Relaxed surfaces of Ti3InO (Pm-3m)

Miller indices refer to the conventional cell with roughly a = 4.2 Å. A slab's termination, or an adsorbate's site, needn't be the most stable one. Unless it was free, the lattice is the bulk crystal's, which may come from another functional.

A (221) slab (16 In, 16 O and 48 Ti atoms, net moment 40.6 μB), relaxed in r2SCAN:
80
Lattice="5.9419 0 0 0 17.8256 0 0 0 25.9041" pbc="T T F"
In 2.971 16.801 7.312
Ti 0 17.049 7.436
O 0 1.086 8.07
Ti 1.409 5.391 8.21
Ti 4.533 5.391 8.21
Ti 1.507 14.488 8.163
Ti 4.435 14.488 8.163
O 2.971 10.071 8.457
In 2.971 2.982 8.607
In 0 11.991 8.615
Ti 0 2.934 8.687
Ti 2.971 11.99 8.75
Ti 1.514 0.48 9.369
Ti 4.428 0.48 9.369
Ti 1.406 9.411 9.397
Ti 4.536 9.411 9.397
O 2.971 13.911 9.513
O 0 4.863 9.561
In 2.971 6.931 10.095
Ti 0 6.899 10.191
In 0 15.888 10.179
Ti 2.971 15.85 10.304
O 2.971 0.049 10.818
O 0 8.898 10.818
Ti 1.53 4.39 10.857
Ti 4.412 4.39 10.857
Ti 1.487 13.345 10.885
Ti 4.455 13.345 10.885
Ti 0 10.914 11.444
In 0 1.953 11.498
Ti 2.971 1.991 11.55
In 2.971 10.899 11.575
Ti 1.496 8.468 12.229
Ti 4.446 8.468 12.229
O 2.971 3.944 12.294
O 0 12.858 12.273
Ti 1.522 17.371 12.28
Ti 4.42 17.371 12.28
Ti 2.971 5.949 12.908
In 0 5.954 12.909
Ti 0 14.848 12.996
In 2.971 14.843 12.995
Ti 1.449 3.426 13.624
Ti 4.493 3.426 13.624
O 2.971 7.939 13.631
O 0 16.853 13.61
Ti 1.475 12.328 13.675
Ti 4.467 12.328 13.675
In 0 9.898 14.329
Ti 0 0.98 14.354
In 2.971 1.018 14.406
Ti 2.971 9.883 14.46
Ti 1.484 7.451 15.02
Ti 4.458 7.451 15.02
Ti 1.441 16.406 15.047
Ti 4.501 16.406 15.047
O 0 2.922 15.086
O 2.971 11.899 15.086
Ti 0 4.947 15.6
In 2.971 4.908 15.725
Ti 2.971 13.897 15.713
In 0 13.865 15.809
O 2.971 15.934 16.343
O 0 6.885 16.392
Ti 1.457 2.491 16.535
Ti 4.485 2.491 16.535
Ti 1.565 11.385 16.507
Ti 4.377 11.385 16.507
Ti 2.971 0.037 17.217
Ti 0 8.807 17.154
In 2.971 8.805 17.289
In 0 17.815 17.297
O 0 10.725 17.447
Ti 1.464 6.308 17.741
Ti 4.478 6.308 17.741
Ti 1.562 15.406 17.694
Ti 4.38 15.406 17.694
O 2.971 1.885 17.834
Ti 2.971 3.748 18.468
In 0 3.996 18.592
